Relaxed point defects in Y4C5 (Pbam)

Each is one defect in a periodic cell, named by the atoms that it adds and removes. Nearby atoms may have rearranged, and its site needn't be the most stable one. Unless it was free, the lattice is the bulk crystal's, which may come from another functional.

O in place of one C atom (C39OY32), relaxed in r2SCAN:
72
Lattice="-6.5918 0 7.3465 0 0 -14.6931 0 -11.9634 0" pbc="T T T"
Y -1.556 -11.452 -12.866
C -0.874 -9.153 -12.877
C -0.76 -7.822 -12.87
Y -2.578 -8.342 -11.013
Y -0.708 -2.336 -11.035
Y -1.551 -11.452 -9.182
C -3.843 -10.097 -9.158
C -0.869 -9.127 -9.186
C -4.237 -8.823 -9.159
C -0.769 -7.805 -9.184
Y -1.744 -5.467 -9.183
C -2.42 -3.137 -9.19
C -2.521 -1.812 -9.197
Y -4.913 -0.543 -9.179
O -6.499 -11.932 -7.345
Y -5.864 -9.615 -7.345
Y -2.583 -8.316 -7.345
C -3.381 -5.96 -7.345
Y -4.003 -3.626 -7.345
Y -0.717 -2.34 -7.345
Y -1.55 -11.452 -5.509
C -3.842 -10.097 -5.532
C -0.869 -9.127 -5.505
C -4.237 -8.823 -5.531
C -0.769 -7.804 -5.507
Y -4.948 -6.513 -5.509
Y -1.744 -5.467 -5.508
C -6.102 -4.078 -5.532
C -2.42 -3.137 -5.501
C -5.651 -2.823 -5.525
C -2.521 -1.811 -5.494
Y -4.913 -0.543 -5.512
C -6.484 -11.951 -3.709
Y -5.873 -9.622 -3.695
Y -2.578 -8.342 -3.678
C -3.389 -5.967 -3.664
Y -4.008 -3.639 -3.675
Y -0.708 -2.337 -3.656
C -3.742 -10.088 -1.851
Y -1.557 -11.453 -1.824
C -0.874 -9.153 -1.814
C -4.24 -8.862 -1.842
C -0.76 -7.823 -1.82
Y -4.953 -6.533 -1.834
Y -1.744 -5.48 -1.834
C -6.108 -4.098 -1.838
C -2.416 -3.141 -1.813
C -5.646 -2.858 -1.838
C -2.496 -1.809 -1.81
Y -4.923 -0.543 -1.835
C -6.484 -11.947 0.001
Y -5.875 -9.626 0.001
Y -2.574 -8.356 0.001
C -3.397 -5.976 0.001
Y -4.015 -3.653 0.001
Y -0.715 -2.378 0.001
C -4.24 -8.862 1.845
Y -4.954 -6.533 1.836
Y -1.744 -5.48 1.837
C -6.108 -4.098 1.84
C -2.417 -3.14 1.816
C -5.646 -2.858 1.84
C -2.496 -1.809 1.812
Y -4.923 -0.543 1.837
C -3.742 -10.088 1.854
C -6.484 -11.951 3.712
Y -5.873 -9.623 3.697
C -3.389 -5.967 3.666
Y -4.009 -3.639 3.677
Y -4.948 -6.513 5.512
C -6.102 -4.078 5.534
C -5.651 -2.823 5.528

B in place of one C atom (BC39Y32), relaxed in r2SCAN:
72
Lattice="-6.5918 0 7.3465 0 0 -14.6931 0 -11.9634 0" pbc="T T T"
Y -1.559 -11.463 -12.856
C -0.885 -9.15 -12.856
C -0.803 -7.829 -12.856
Y -2.593 -8.332 -11.014
Y -0.696 -2.336 -11.037
Y -1.546 -11.454 -9.183
C -3.785 -10.082 -9.18
C -0.877 -9.127 -9.183
C -4.244 -8.842 -9.176
C -0.781 -7.802 -9.19
Y -1.749 -5.472 -9.186
C -2.42 -3.143 -9.185
C -2.518 -1.822 -9.188
Y -4.927 -0.534 -9.187
Y -5.885 -9.623 -7.35
C -6.487 -11.947 -7.343
Y -2.575 -8.327 -7.348
C -3.39 -5.972 -7.345
Y -4.014 -3.632 -7.333
Y -0.71 -2.338 -7.35
Y -1.537 -11.454 -5.51
C -3.728 -10.098 -5.51
C -0.865 -9.123 -5.51
C -4.239 -8.881 -5.51
C -0.786 -7.797 -5.51
Y -4.952 -6.565 -5.51
Y -1.753 -5.474 -5.51
B -6.135 -4.137 -5.51
C -2.404 -3.141 -5.51
C -5.613 -2.816 -5.51
C -2.495 -1.819 -5.51
Y -4.917 -0.518 -5.51
C -6.487 -11.947 -3.677
Y -5.885 -9.623 -3.669
Y -2.575 -8.327 -3.672
C -3.39 -5.972 -3.674
Y -4.014 -3.632 -3.687
Y -0.71 -2.338 -3.67
Y -1.546 -11.454 -1.837
C -3.785 -10.082 -1.84
C -0.877 -9.127 -1.837
C -4.244 -8.842 -1.844
C -0.781 -7.802 -1.83
Y -4.961 -6.516 -1.849
Y -1.749 -5.472 -1.833
C -6.103 -4.089 -1.827
C -2.42 -3.143 -1.835
C -5.643 -2.851 -1.83
C -2.518 -1.822 -1.831
Y -4.927 -0.534 -1.833
C -6.489 -11.949 -0.004
Y -5.879 -9.627 -0.003
Y -2.593 -8.332 -0.006
C -3.415 -5.98 -0.013
Y -4.007 -3.642 0.004
Y -0.696 -2.336 0.017
C -3.773 -10.085 1.837
C -4.246 -8.85 1.837
Y -4.974 -6.528 1.837
Y -1.796 -5.513 1.837
C -6.108 -4.101 1.837
C -2.414 -3.157 1.837
C -5.653 -2.86 1.837
C -2.535 -1.831 1.837
Y -4.93 -0.543 1.837
C -6.489 -11.949 3.677
Y -5.879 -9.627 3.677
C -3.415 -5.98 3.686
Y -4.007 -3.642 3.669
Y -4.961 -6.516 5.523
C -6.103 -4.089 5.5
C -5.643 -2.851 5.503

Si in place of one C atom (C39SiY32), relaxed in r2SCAN:
72
Lattice="-6.5918 0 7.3465 0 0 -14.6931 0 -11.9634 0" pbc="T T T"
Y -1.548 -11.46 -12.856
C -0.896 -9.163 -12.856
C -0.838 -7.843 -12.856
Y -2.612 -8.362 -11.008
Y -0.696 -2.278 -11.026
Y -1.54 -11.44 -9.171
C -3.776 -10.078 -9.17
C -0.873 -9.113 -9.18
C -4.251 -8.843 -9.162
C -0.786 -7.787 -9.204
Y -1.755 -5.466 -9.205
C -2.426 -3.129 -9.192
C -2.514 -1.806 -9.182
Y -4.913 -0.516 -9.184
Y -4.971 -6.519 -9.137
C -6.487 -11.906 -7.363
Y -5.893 -9.604 -7.356
Y -2.554 -8.336 -7.354
C -3.368 -5.978 -7.352
Y -3.993 -3.603 -7.314
Y -0.705 -2.329 -7.35
Y -1.504 -11.463 -5.51
C -3.637 -10.131 -5.51
C -0.844 -9.122 -5.51
C -4.216 -8.949 -5.51
C -0.801 -7.795 -5.51
Y -4.884 -6.667 -5.51
Y -1.75 -5.474 -5.51
Si -6.244 -4.274 -5.51
C -2.373 -3.14 -5.51
C -5.595 -2.631 -5.51
C -2.454 -1.818 -5.51
Y -4.896 -0.464 -5.51
C -6.487 -11.906 -3.657
Y -5.893 -9.604 -3.664
Y -2.554 -8.336 -3.666
C -3.368 -5.978 -3.668
Y -3.993 -3.603 -3.706
Y -0.705 -2.329 -3.67
C -4.251 -8.843 -1.858
Y -4.971 -6.519 -1.883
Y -1.54 -11.44 -1.848
C -3.776 -10.078 -1.849
C -0.873 -9.113 -1.84
C -0.786 -7.787 -1.816
Y -1.755 -5.466 -1.815
C -6.108 -4.075 -1.835
C -2.426 -3.129 -1.828
C -5.642 -2.843 -1.837
C -2.514 -1.806 -1.838
Y -4.913 -0.516 -1.835
C -6.463 -11.949 -0.007
Y -5.868 -9.635 -0.004
Y -2.612 -8.362 -0.012
C -3.48 -5.992 -0.024
Y -4.031 -3.653 -0.007
Y -0.696 -2.278 0.007
C -3.745 -10.097 1.837
C -4.254 -8.871 1.837
Y -5.039 -6.57 1.837
Y -1.963 -5.608 1.837
C -6.105 -4.108 1.837
C -2.413 -3.19 1.837
C -5.647 -2.866 1.837
C -2.523 -1.867 1.837
Y -4.909 -0.558 1.837
C -6.463 -11.949 3.68
Y -5.868 -9.635 3.678
C -3.48 -5.992 3.697
Y -4.031 -3.653 3.681
C -6.108 -4.075 5.508
C -5.642 -2.843 5.51

S in place of one C atom (C39SY32), relaxed in r2SCAN:
72
Lattice="-6.5918 0 7.3465 0 0 -14.6931 0 -11.9634 0" pbc="T T T"
C -0.769 -7.825 -12.865
C -0.905 -9.152 -12.831
Y -1.644 -11.442 -12.723
Y -2.58 -8.327 -11.017
Y -0.706 -2.346 -11.016
Y -1.535 -11.446 -9.156
C -3.81 -10.078 -9.173
C -0.87 -9.118 -9.179
C -4.234 -8.818 -9.174
C -0.771 -7.795 -9.185
Y -1.74 -5.466 -9.184
C -2.411 -3.14 -9.195
C -2.487 -1.812 -9.192
S -6.488 -11.96 -7.345
Y -5.895 -9.412 -7.345
Y -2.573 -8.31 -7.345
C -3.38 -5.947 -7.345
Y -3.982 -3.615 -7.345
Y -0.714 -2.348 -7.345
Y -1.535 -11.446 -5.534
C -3.81 -10.078 -5.517
C -0.87 -9.118 -5.512
C -4.234 -8.819 -5.516
C -0.771 -7.795 -5.506
Y -4.944 -6.498 -5.503
Y -1.74 -5.466 -5.507
C -6.097 -4.096 -5.509
C -2.411 -3.14 -5.496
C -5.621 -2.854 -5.493
C -2.487 -1.812 -5.498
Y -4.808 -0.571 -5.35
C -6.483 -11.953 -3.658
Y -5.872 -9.624 -3.674
Y -2.58 -8.327 -3.674
C -3.386 -5.968 -3.667
Y -4 -3.649 -3.661
Y -0.706 -2.346 -3.675
Y -1.644 -11.442 -1.967
C -0.905 -9.152 -1.86
C -3.785 -10.073 -1.848
C -4.253 -8.834 -1.842
C -0.769 -7.825 -1.826
Y -4.959 -6.523 -1.834
Y -1.743 -5.49 -1.833
C -6.11 -4.102 -1.836
C -2.418 -3.16 -1.822
C -5.648 -2.863 -1.828
C -2.525 -1.832 -1.824
Y -4.937 -0.546 -1.807
C -6.488 -11.945 0.001
Y -5.873 -9.616 0.001
Y -2.601 -8.352 0.001
C -3.401 -5.986 0.001
Y -4.019 -3.661 0.001
Y -0.721 -2.517 0.001
C -4.253 -8.834 1.845
Y -4.959 -6.523 1.837
Y -1.743 -5.49 1.835
C -6.11 -4.102 1.838
C -2.418 -3.16 1.825
C -5.648 -2.863 1.831
C -2.525 -1.832 1.827
Y -4.937 -0.546 1.809
C -3.786 -10.073 1.85
C -6.483 -11.953 3.661
Y -5.872 -9.624 3.676
C -3.386 -5.968 3.669
Y -4 -3.649 3.663
Y -4.808 -0.572 5.353
Y -4.944 -6.498 5.505
C -6.097 -4.096 5.512
C -5.621 -2.854 5.496

F in place of one C atom (C39FY32), relaxed in r2SCAN:
72
Lattice="-6.5918 0 7.3465 0 0 -14.6931 0 -11.9634 0" pbc="T T T"
C -0.903 -9.155 -12.854
C -0.762 -7.838 -12.875
Y -1.581 -11.452 -12.83
Y -2.59 -8.306 -11.007
Y -0.684 -2.307 -10.969
Y -1.561 -11.444 -9.159
C -3.84 -10.092 -9.157
C -0.881 -9.126 -9.179
C -4.226 -8.82 -9.157
C -0.739 -7.807 -9.191
Y -1.688 -5.454 -9.218
C -2.382 -3.133 -9.17
C -2.51 -1.804 -9.172
Y -4.929 -0.566 -9.161
Y -4.913 -6.533 -9.118
C -3.233 -5.944 -7.35
C -6.344 -4.908 -7.414
Y -5.872 -9.633 -7.334
Y -2.557 -8.307 -7.337
Y -3.897 -3.642 -7.331
Y -0.689 -2.329 -7.324
C -6.458 -0.045 -7.298
Y -4.937 -6.521 -5.602
Y -1.552 -11.442 -5.486
C -3.867 -10.056 -5.507
C -0.88 -9.121 -5.475
C -4.23 -8.772 -5.522
C -0.734 -7.805 -5.479
Y -1.711 -5.451 -5.469
C -2.423 -3.122 -5.468
C -2.556 -1.795 -5.479
Y -4.898 -0.424 -5.464
F -5.571 -2.681 -5.349
C -6.492 -11.957 -3.679
Y -5.888 -9.585 -3.681
Y -2.601 -8.31 -3.677
C -3.417 -5.942 -3.687
Y -0.692 -2.333 -3.653
Y -3.966 -3.618 -3.612
Y -4.97 -6.48 -1.864
Y -1.573 -11.464 -1.818
C -3.81 -10.06 -1.834
C -0.899 -9.157 -1.822
C -4.254 -8.815 -1.838
C -0.788 -7.837 -1.817
Y -1.772 -5.496 -1.764
C -6.026 -4.054 -1.849
C -2.398 -3.151 -1.811
C -5.643 -2.776 -1.827
C -2.582 -1.825 -1.803
Y -4.934 -0.493 -1.793
C -6.525 -11.917 0.029
Y -5.89 -9.6 0.02
Y -2.615 -8.351 0.007
C -3.38 -5.981 0.007
Y -4.036 -3.613 0.017
Y -0.778 -2.338 0.029
Y -1.726 -5.494 1.732
C -3.827 -10.067 1.865
C -4.249 -8.815 1.862
Y -4.953 -6.486 1.873
C -6.051 -4.071 1.862
C -2.31 -3.16 1.854
C -5.641 -2.806 1.866
C -2.557 -1.836 1.874
Y -4.931 -0.512 1.853
Y -5.876 -9.623 3.713
C -3.402 -5.953 3.692
Y -3.953 -3.613 3.663
C -6.499 -0.011 3.717
C -5.681 -3.027 5.532
C -6.054 -4.083 6.283
